Relaxed structures from a DFT study of these cases:
- HfCl4 adsorbed on a full inhibitor layer of trimethoxy(propyl)silane (bound by Si(nPr)(OMe)3 → SiC6H15O3* + ½ H2; 1.8 per nm²) on bare Pt(111)
- the reaction HfCl4 → HfCl3* + Cl* at a full inhibitor layer of trimethoxy(propyl)silane (bound by Si(nPr)(OMe)3 → SiC6H15O3* + ½ H2; 1.8 per nm²) on bare Pt(111)
- HfCl4 adsorbed on a full inhibitor layer of trimethoxy(propyl)silane (bound by Si(nPr)(OMe)3 → SiC6H15O3* + ½ H2; 1.8 per nm²), less one molecule per cell, on bare Pt(111)

They can include metastable forms and reference structures, such as a clean host or a free molecule. Learned potentials proposed many of the starting structures, and made any amorphous part.

A slab (C12H30O6Pt100Si2), relaxed in r2SCAN+rVV10 with the first 50 atoms held:
150
Lattice="13.878 0 0 -6.939 12.0187 0 0 0 27.5" pbc="T T F"
Pt 0 1.602 6
Pt 2.776 1.602 6
Pt 5.551 1.602 6
Pt 8.327 1.602 6
Pt 11.102 1.602 6
Pt -1.388 4.006 6
Pt 1.388 4.006 6
Pt 4.163 4.006 6
Pt 6.939 4.006 6
Pt 9.715 4.006 6
Pt -2.776 6.41 6
Pt 0 6.41 6
Pt 2.776 6.41 6
Pt 5.551 6.41 6
Pt 8.327 6.41 6
Pt -4.163 8.814 6
Pt -1.388 8.814 6
Pt 1.388 8.814 6
Pt 4.163 8.814 6
Pt 6.939 8.814 6
Pt -5.551 11.217 6
Pt -2.776 11.217 6
Pt 0 11.217 6
Pt 2.776 11.217 6
Pt 5.551 11.217 6
Pt 1.388 0.801 8.266
Pt 4.163 0.801 8.266
Pt 6.939 0.801 8.266
Pt 9.715 0.801 8.266
Pt 12.49 0.801 8.266
Pt 0 3.205 8.266
Pt 2.776 3.205 8.266
Pt 5.551 3.205 8.266
Pt 8.327 3.205 8.266
Pt 11.102 3.205 8.266
Pt -1.388 5.609 8.266
Pt 1.388 5.609 8.266
Pt 4.163 5.609 8.266
Pt 6.939 5.609 8.266
Pt 9.715 5.609 8.266
Pt -2.776 8.012 8.266
Pt 0 8.012 8.266
Pt 2.776 8.012 8.266
Pt 5.551 8.012 8.266
Pt 8.327 8.012 8.266
Pt -4.163 10.416 8.266
Pt -1.388 10.416 8.266
Pt 1.388 10.416 8.266
Pt 4.163 10.416 8.266
Pt 6.939 10.416 8.266
Pt 2.773 0.015 10.534
Pt 5.558 0.002 10.515
Pt 11.108 0 10.51
Pt -1.38 2.407 10.492
Pt 1.407 2.383 10.54
Pt 6.932 2.391 10.513
Pt 9.726 2.414 10.493
Pt -2.769 4.829 10.542
Pt 0.007 4.806 10.508
Pt 2.787 4.798 10.513
Pt 5.544 4.796 10.512
Pt 8.335 4.804 10.496
Pt 1.375 7.202 10.507
Pt 4.172 7.218 10.498
Pt 6.958 7.204 10.495
Pt -5.538 9.609 10.495
Pt -2.767 9.611 10.508
Pt -0.009 9.597 10.508
Pt 2.786 9.612 10.499
Pt 5.559 9.611 10.507
Pt 1.406 12.01 10.498
Pt 6.934 12.009 10.502
Pt 4.155 2.389 10.568
Pt -4.138 7.199 10.551
Pt -1.4 7.199 10.569
Pt -0.019 1.586 12.771
Pt 5.577 1.585 12.82
Pt 8.363 1.587 12.769
Pt 11.106 1.587 12.79
Pt -1.397 3.977 12.778
Pt 1.377 4.005 12.769
Pt 4.175 4.021 12.818
Pt 6.966 4.01 12.771
Pt 9.718 3.982 12.784
Pt 0.018 6.402 12.817
Pt 2.804 6.422 12.765
Pt 5.564 6.424 12.778
Pt 8.315 6.402 12.784
Pt -4.186 8.822 12.779
Pt -1.375 8.831 12.816
Pt 1.427 8.825 12.773
Pt 4.176 8.815 12.802
Pt 6.933 8.808 12.789
Pt -5.562 11.201 12.777
Pt -2.782 11.208 12.766
Pt 0.035 11.218 12.77
Pt 2.795 11.208 12.803
Pt 5.552 11.205 12.796
Pt 2.751 1.594 12.987
Pt -2.798 6.399 12.998
C 2.733 1.429 15.07
H 1.15 3.775 15.078
C -2.802 6.26 15.083
H -4.339 8.643 15.099
H 2.96 0.361 15.207
H 0.586 1.258 15.186
O 5.564 1.585 15.246
H -2.577 5.194 15.236
H 8.925 6.136 15.196
O -1.378 8.783 15.212
O 4.17 3.948 15.302
O 0.029 6.433 15.263
H 7.307 2.714 15.396
H 2.02 6.03 15.5
H 1.623 7.761 15.5
H 7.476 0.967 15.649
H 4.564 5.933 15.597
H -1.485 10.791 15.586
Si 4.176 2.359 15.733
H 5.991 4.889 15.683
Si -1.362 7.215 15.719
H 0.154 10.109 15.653
C 1.399 1.726 15.764
C 6.843 1.833 15.85
C 9.748 6.585 15.779
C 1.299 6.773 15.842
C -0.894 9.933 15.914
C 1.068 3.189 16.01
C 4.935 4.971 15.956
C -4.432 8.055 16.028
H 0.041 3.302 16.362
H 8.424 8.19 16.387
H 1.404 1.196 16.729
H 1.743 3.641 16.742
H 9.742 6.052 16.742
H -3.747 8.491 16.761
H 6.729 1.983 16.926
H 1.229 6.756 16.933
H 4.81 4.891 17.037
H -1 9.78 16.99
O 4.216 2.396 17.376
O -1.321 7.342 17.354
H -0.682 5.385 17.722
H 5.093 0.563 17.852
H 3.327 0.627 18.024
C 4.251 1.201 18.142
C -1.249 6.195 18.191
H -2.252 5.83 18.425
H -0.752 6.478 19.12
H 4.363 1.473 19.191

A slab (C12Cl4H30HfO6Pt100Si2), relaxed in r2SCAN+rVV10 with the first 50 atoms held:
155
Lattice="13.878 0 0 -6.939 12.0187 0 0 0 25" pbc="T T F"
Pt 0 1.602 6
Pt 2.776 1.602 6
Pt 5.551 1.602 6
Pt 8.327 1.602 6
Pt 11.102 1.602 6
Pt -1.388 4.006 6
Pt 1.388 4.006 6
Pt 4.163 4.006 6
Pt 6.939 4.006 6
Pt 9.715 4.006 6
Pt -2.776 6.41 6
Pt 0 6.41 6
Pt 2.776 6.41 6
Pt 5.551 6.41 6
Pt 8.327 6.41 6
Pt -4.163 8.814 6
Pt -1.388 8.814 6
Pt 1.388 8.814 6
Pt 4.163 8.814 6
Pt 6.939 8.814 6
Pt -5.551 11.217 6
Pt -2.776 11.217 6
Pt 0 11.217 6
Pt 2.776 11.217 6
Pt 5.551 11.217 6
Pt 1.388 0.801 8.266
Pt 4.163 0.801 8.266
Pt 6.939 0.801 8.266
Pt 9.715 0.801 8.266
Pt 12.49 0.801 8.266
Pt 0 3.205 8.266
Pt 2.776 3.205 8.266
Pt 5.551 3.205 8.266
Pt 8.327 3.205 8.266
Pt 11.102 3.205 8.266
Pt -1.388 5.609 8.266
Pt 1.388 5.609 8.266
Pt 4.163 5.609 8.266
Pt 6.939 5.609 8.266
Pt 9.715 5.609 8.266
Pt -2.776 8.012 8.266
Pt 0 8.012 8.266
Pt 2.776 8.012 8.266
Pt 5.551 8.012 8.266
Pt 8.327 8.012 8.266
Pt -4.163 10.416 8.266
Pt -1.388 10.416 8.266
Pt 1.388 10.416 8.266
Pt 4.163 10.416 8.266
Pt 6.939 10.416 8.266
Pt 2.773 0.02 10.528
Pt 5.566 0.005 10.515
Pt -1.386 2.398 10.512
Pt 1.406 2.385 10.527
Pt 6.939 2.387 10.503
Pt 9.743 2.405 10.511
Pt -2.765 4.834 10.529
Pt 0.017 4.811 10.499
Pt 2.795 4.798 10.506
Pt 5.542 4.797 10.502
Pt 8.333 4.805 10.483
Pt -4.134 7.206 10.545
Pt 1.379 7.212 10.504
Pt 4.176 7.24 10.509
Pt 6.96 7.213 10.487
Pt -5.534 9.616 10.488
Pt -2.762 9.619 10.506
Pt -0.005 9.605 10.502
Pt 2.806 9.623 10.533
Pt 5.551 9.623 10.538
Pt 1.422 12.004 10.5
Pt 6.929 12.005 10.504
Pt 11.114 0.013 10.568
Pt 4.162 2.388 10.569
Pt -1.395 7.205 10.568
Pt 2.796 6.407 12.744
Pt 0.022 1.593 12.767
Pt 5.577 1.589 12.828
Pt 8.343 1.596 12.759
Pt -1.379 4.009 12.752
Pt 1.386 4.013 12.765
Pt 4.186 4.028 12.824
Pt 6.975 4.012 12.762
Pt 9.714 4.013 12.762
Pt 0.015 6.417 12.817
Pt 5.591 6.405 12.754
Pt 8.329 6.408 12.777
Pt -4.169 8.834 12.779
Pt -1.379 8.849 12.817
Pt 1.408 8.832 12.761
Pt 6.976 8.807 12.777
Pt -5.55 11.211 12.781
Pt -2.779 11.222 12.764
Pt 0.042 11.227 12.776
Pt 11.114 1.611 12.888
Pt 4.192 8.796 12.877
Pt 2.77 11.218 12.894
Pt 5.599 11.212 12.89
Pt 2.77 1.604 12.971
Pt -2.797 6.407 12.988
H 1.229 3.905 15.028
C 2.725 1.478 15.057
C -2.824 6.243 15.073
H -4.359 8.622 15.09
H 2.901 0.404 15.216
H 0.571 1.404 15.157
O 5.574 1.592 15.2
O 4.209 3.958 15.243
H -2.593 5.178 15.225
H 8.901 6.11 15.17
O 0.006 6.478 15.225
O -1.37 8.784 15.161
Hf 4.212 11.23 15.191
Cl 11.091 1.726 15.348
Cl 4.27 8.694 15.294
H 7.282 2.776 15.396
H 2.046 6.323 15.354
H 4.562 5.95 15.549
H 7.516 1.02 15.564
H 1.428 7.979 15.56
H -0.535 10.615 15.576
C 1.402 1.848 15.732
Si 4.195 2.375 15.706
H 5.997 4.922 15.717
Si -1.399 7.227 15.702
H -2.315 10.539 15.675
C 6.858 1.855 15.806
C 9.72 6.559 15.759
C 1.251 6.926 15.798
C 4.927 4.997 15.93
C -1.385 10.011 15.902
C 1.123 3.323 15.962
C -4.465 8.028 16.015
H 0.095 3.467 16.304
H 8.386 8.166 16.357
Cl 2.276 11.111 16.588
Cl 6.12 11.2 16.606
H 1.364 1.323 16.696
H 1.804 3.763 16.697
H 9.708 6.019 16.717
H -3.795 8.459 16.764
H 6.746 1.94 16.889
H 1.231 6.785 16.88
H 4.744 4.92 17.002
H -1.311 9.797 16.968
O 4.25 2.432 17.34
O -1.361 7.374 17.328
H 5.058 0.571 17.838
H -0.696 5.439 17.764
H 3.297 0.72 18.048
C 4.25 1.249 18.133
C -1.302 6.244 18.193
H -2.306 5.862 18.391
H -0.852 6.56 19.133
H 4.4 1.541 19.172

A slab (C12Cl4H30HfO6Pt100Si2), relaxed in r2SCAN+rVV10 with the first 50 atoms held:
155
Lattice="13.878 0 0 -6.939 12.0187 0 0 0 25" pbc="T T F"
Pt 0 1.602 6
Pt 2.776 1.602 6
Pt 5.551 1.602 6
Pt 8.327 1.602 6
Pt 11.102 1.602 6
Pt -1.388 4.006 6
Pt 1.388 4.006 6
Pt 4.163 4.006 6
Pt 6.939 4.006 6
Pt 9.715 4.006 6
Pt -2.776 6.41 6
Pt 0 6.41 6
Pt 2.776 6.41 6
Pt 5.551 6.41 6
Pt 8.327 6.41 6
Pt -4.163 8.814 6
Pt -1.388 8.814 6
Pt 1.388 8.814 6
Pt 4.163 8.814 6
Pt 6.939 8.814 6
Pt -5.551 11.217 6
Pt -2.776 11.217 6
Pt 0 11.217 6
Pt 2.776 11.217 6
Pt 5.551 11.217 6
Pt 1.388 0.801 8.266
Pt 4.163 0.801 8.266
Pt 6.939 0.801 8.266
Pt 9.715 0.801 8.266
Pt 12.49 0.801 8.266
Pt 0 3.205 8.266
Pt 2.776 3.205 8.266
Pt 5.551 3.205 8.266
Pt 8.327 3.205 8.266
Pt 11.102 3.205 8.266
Pt -1.388 5.609 8.266
Pt 1.388 5.609 8.266
Pt 4.163 5.609 8.266
Pt 6.939 5.609 8.266
Pt 9.715 5.609 8.266
Pt -2.776 8.012 8.266
Pt 0 8.012 8.266
Pt 2.776 8.012 8.266
Pt 5.551 8.012 8.266
Pt 8.327 8.012 8.266
Pt -4.163 10.416 8.266
Pt -1.388 10.416 8.266
Pt 1.388 10.416 8.266
Pt 4.163 10.416 8.266
Pt 6.939 10.416 8.266
Pt 2.761 0.014 10.524
Pt 5.558 0.004 10.51
Pt -1.382 2.403 10.495
Pt 1.404 2.382 10.535
Pt 6.923 2.396 10.498
Pt 9.732 2.413 10.496
Pt -2.771 4.832 10.542
Pt 0.014 4.809 10.499
Pt 2.786 4.811 10.512
Pt 5.534 4.815 10.499
Pt 8.357 4.791 10.538
Pt -4.145 7.205 10.547
Pt 1.373 7.208 10.507
Pt 4.165 7.242 10.5
Pt 6.952 7.208 10.49
Pt -2.769 9.613 10.506
Pt -0.004 9.594 10.502
Pt 2.794 9.623 10.518
Pt 5.541 9.626 10.532
Pt 8.325 9.607 10.493
Pt 1.417 11.994 10.489
Pt 6.917 11.999 10.507
Pt 11.11 0.029 10.582
Pt 4.152 2.396 10.563
Pt -1.399 7.202 10.565
Pt 8.303 1.554 12.709
Pt -1.347 4.014 12.721
Pt 11.086 1.517 12.829
Pt -0.01 1.57 12.762
Pt 5.545 1.584 12.819
Pt 1.39 4.009 12.772
Pt 4.145 4.037 12.82
Pt 6.891 4.03 12.758
Pt 9.624 4.021 12.812
Pt 0.018 6.42 12.824
Pt 2.798 6.439 12.767
Pt 5.537 6.449 12.78
Pt 8.276 6.439 12.788
Pt -4.199 8.839 12.78
Pt -1.39 8.85 12.813
Pt 1.41 8.819 12.777
Pt 6.926 8.81 12.805
Pt -5.577 11.203 12.78
Pt -2.8 11.215 12.757
Pt 0.022 11.206 12.764
Pt 4.162 8.808 12.9
Pt 2.761 11.176 12.907
Pt 5.566 11.178 12.919
Pt 2.746 1.591 12.971
Pt -2.813 6.431 12.965
Cl 10.511 2.877 14.782
C 2.751 1.415 15.053
H 1.1 3.738 15.065
C -2.823 6.307 15.052
H -4.351 8.679 15.093
H 2.983 0.348 15.184
H 0.609 1.219 15.178
O 5.585 1.599 15.185
O 4.162 3.939 15.249
H -2.588 5.247 15.204
H 8.902 6.169 15.16
O -0.011 6.459 15.182
O -1.279 8.82 15.162
Hf 4.188 10.413 15.167
H 7.286 2.796 15.359
H 1.96 5.965 15.441
H 7.534 1.042 15.534
H -0.781 10.772 15.525
H 4.417 5.946 15.568
H 1.62 7.714 15.558
C 1.418 1.699 15.749
Si 4.194 2.356 15.702
H 5.906 4.995 15.69
C 9.725 6.613 15.746
Si -1.38 7.26 15.684
H -2.514 10.39 15.698
C 6.872 1.874 15.778
C 1.262 6.715 15.814
C 4.84 5.01 15.93
C -1.497 10.036 15.89
C 1.064 3.154 16.002
C -4.457 8.079 16.015
Cl 5.197 8.555 16.23
Cl 2.057 10.423 16.218
Cl 12.154 0.148 16.355
H 0.045 3.238 16.387
H 8.395 8.216 16.36
H 1.424 1.163 16.709
H 1.748 3.627 16.711
H 9.719 6.066 16.701
H -3.781 8.499 16.765
H 6.768 1.968 16.861
H 1.155 6.624 16.897
H 4.688 4.915 17.007
H -1.346 9.853 16.955
O 4.259 2.398 17.337
O -1.343 7.38 17.311
H -1.758 5.348 17.628
H 5.104 0.535 17.765
H 3.358 0.675 18.08
C 4.313 1.207 18.115
C -1.462 6.252 18.172
H -0.505 6.064 18.664
H -2.215 6.466 18.931
H 4.522 1.487 19.147
